Relaxed surfaces of Rh5Mg4Hg2 (I4/mmm)

Miller indices refer to the conventional cell with roughly a = 3.1 Å, c = 35.7 Å. A slab's termination, or an adsorbate's site, needn't be the most stable one. Unless it was free, the lattice is the bulk crystal's, which may come from another functional.

A (001) slab (2 Hg, 4 Mg and 5 Rh atoms), relaxed in RPBE:
11
Lattice="3.1725 0 0 0 3.1725 0 0 0 30.3613" pbc="T T F"
Hg 0 0 7.188
Rh 1.586 1.586 8.94
Mg 0 0 10.494
Rh 1.586 1.586 12.064
Mg 0 0 13.618
Rh 1.586 1.586 15.181
Mg 0 0 16.744
Rh 1.586 1.586 18.297
Mg 0 0 19.868
Rh 1.586 1.586 21.422
Hg 0 0 23.174

A (001) slab with Cl added as an adsorbate (1 Cl, 8 Hg, 16 Mg and 20 Rh atoms), relaxed in RPBE with the first 32 atoms held:
45
Lattice="6.345 0 0 0 6.345 0 0 0 30.3613" pbc="T T F"
Hg 0 0 5.938
Hg 3.173 0 5.938
Hg 0 3.173 5.938
Hg 3.173 3.173 5.938
Rh 1.586 1.586 7.69
Rh 4.759 1.586 7.69
Rh 1.586 4.759 7.69
Rh 4.759 4.759 7.69
Mg 0 0 9.244
Mg 3.173 0 9.244
Mg 0 3.173 9.244
Mg 3.173 3.173 9.244
Rh 1.586 1.586 10.814
Rh 4.759 1.586 10.814
Rh 1.586 4.759 10.814
Rh 4.759 4.759 10.814
Mg 0 0 12.368
Mg 3.173 0 12.368
Mg 0 3.173 12.368
Mg 3.173 3.173 12.368
Rh 1.586 1.586 13.931
Rh 4.759 1.586 13.931
Rh 1.586 4.759 13.931
Rh 4.759 4.759 13.931
Mg 0 0 15.494
Mg 3.173 0 15.494
Mg 0 3.173 15.494
Mg 3.173 3.173 15.494
Rh 1.586 1.586 17.047
Rh 4.759 1.586 17.047
Rh 1.586 4.759 17.047
Rh 4.759 4.759 17.047
Mg 3.194 0 18.649
Mg 6.324 0 18.649
Mg 3.175 3.173 18.588
Mg 6.343 3.173 18.588
Rh 1.586 1.639 20.151
Rh 4.759 1.699 20.211
Rh 4.759 4.646 20.211
Rh 1.586 4.706 20.151
Hg 3.176 0 21.824
Hg 6.342 0 21.824
Hg 3.204 3.173 22.044
Hg 6.313 3.173 22.044
Cl 1.586 3.173 24.187

A (001) slab with Cl added as an adsorbate (1 Cl, 8 Hg, 16 Mg and 20 Rh atoms), relaxed in RPBE with the first 32 atoms held:
45
Lattice="6.345 0 0 0 6.345 0 0 0 30.3613" pbc="T T F"
Hg 0 0 5.938
Hg 3.173 0 5.938
Hg 0 3.173 5.938
Hg 3.173 3.173 5.938
Rh 1.586 1.586 7.69
Rh 4.759 1.586 7.69
Rh 1.586 4.759 7.69
Rh 4.759 4.759 7.69
Mg 0 0 9.244
Mg 3.173 0 9.244
Mg 0 3.173 9.244
Mg 3.173 3.173 9.244
Rh 1.586 1.586 10.814
Rh 4.759 1.586 10.814
Rh 1.586 4.759 10.814
Rh 4.759 4.759 10.814
Mg 0 0 12.368
Mg 3.173 0 12.368
Mg 0 3.173 12.368
Mg 3.173 3.173 12.368
Rh 1.586 1.586 13.931
Rh 4.759 1.586 13.931
Rh 1.586 4.759 13.931
Rh 4.759 4.759 13.931
Mg 0 0 15.494
Mg 3.173 0 15.494
Mg 0 3.173 15.494
Mg 3.173 3.173 15.494
Rh 1.586 1.586 17.047
Rh 4.759 1.586 17.047
Rh 1.586 4.759 17.047
Rh 4.759 4.759 17.047
Mg 3.174 3.174 18.604
Mg 6.339 3.184 18.621
Mg 3.184 6.339 18.621
Mg 6.336 6.336 18.634
Rh 1.601 1.601 20.141
Rh 4.744 1.615 20.175
Rh 1.615 4.744 20.175
Rh 4.711 4.711 20.208
Hg 3.162 0.01 21.923
Hg 0.01 3.162 21.923
Hg 6.337 6.337 21.858
Hg 3.229 3.229 22.025
Cl 2.27 2.27 24.186

A (001) slab with Cl added as an adsorbate (1 Cl, 8 Hg, 16 Mg and 20 Rh atoms), relaxed in RPBE with the first 32 atoms held:
45
Lattice="6.345 0 0 0 6.345 0 0 0 30.3613" pbc="T T F"
Hg 0 0 5.938
Hg 3.173 0 5.938
Hg 0 3.173 5.938
Hg 3.173 3.173 5.938
Rh 1.586 1.586 7.69
Rh 4.759 1.586 7.69
Rh 1.586 4.759 7.69
Rh 4.759 4.759 7.69
Mg 0 0 9.244
Mg 3.173 0 9.244
Mg 0 3.173 9.244
Mg 3.173 3.173 9.244
Rh 1.586 1.586 10.814
Rh 4.759 1.586 10.814
Rh 1.586 4.759 10.814
Rh 4.759 4.759 10.814
Mg 0 0 12.368
Mg 3.173 0 12.368
Mg 0 3.173 12.368
Mg 3.173 3.173 12.368
Rh 1.586 1.586 13.931
Rh 4.759 1.586 13.931
Rh 1.586 4.759 13.931
Rh 4.759 4.759 13.931
Mg 0 0 15.494
Mg 3.173 0 15.494
Mg 0 3.173 15.494
Mg 3.173 3.173 15.494
Rh 1.586 1.586 17.047
Rh 4.759 1.586 17.047
Rh 1.586 4.759 17.047
Rh 4.759 4.759 17.047
Mg 0 0 18.624
Mg 3.173 0 18.621
Mg 0 3.173 18.621
Mg 3.173 3.173 18.617
Rh 1.579 1.579 20.171
Rh 4.766 1.579 20.171
Rh 1.579 4.766 20.171
Rh 4.766 4.766 20.171
Hg 3.173 0 21.911
Hg 0 3.173 21.911
Hg 3.173 3.173 21.893
Hg 0 0 22.006
Cl 0 0 24.471
